Relaxed crystal structures

Sr11(CN2)2N6 (P42/mnm), relaxed in HSE06:
{"group": "P4_2/mnm", "cell": {"a": 15.388, "c": 3.857}, "sites": [["Sr", "2a", 0, 0, 0], ["Sr", "4f", 0.17, 0.17, 0], ["Sr", "8i", 0.1185, 0.6106, 0], ["Sr", "8i", 0.2947, 0.4802, 0], ["C", "4g", 0.182, 0.818, 0], ["N", "4g", 0.1254, 0.8746, 0], ["N", "4g", 0.2382, 0.7618, 0], ["N", "4g", 0.4086, 0.5914, 0], ["N", "8i", 0.0318, 0.3108, 0]]}

AgTcO4 (I41/a), relaxed in HSE06:
{"group": "I4_1/a", "origin": 2, "cell": {"a": 5.472, "c": 11.711}, "sites": [["Ag", "4a", 0, 0.25, 0.125], ["Tc", "4b", 0, 0.25, 0.625], ["O", "16f", 0.1212, 0.0241, 0.7075]]}
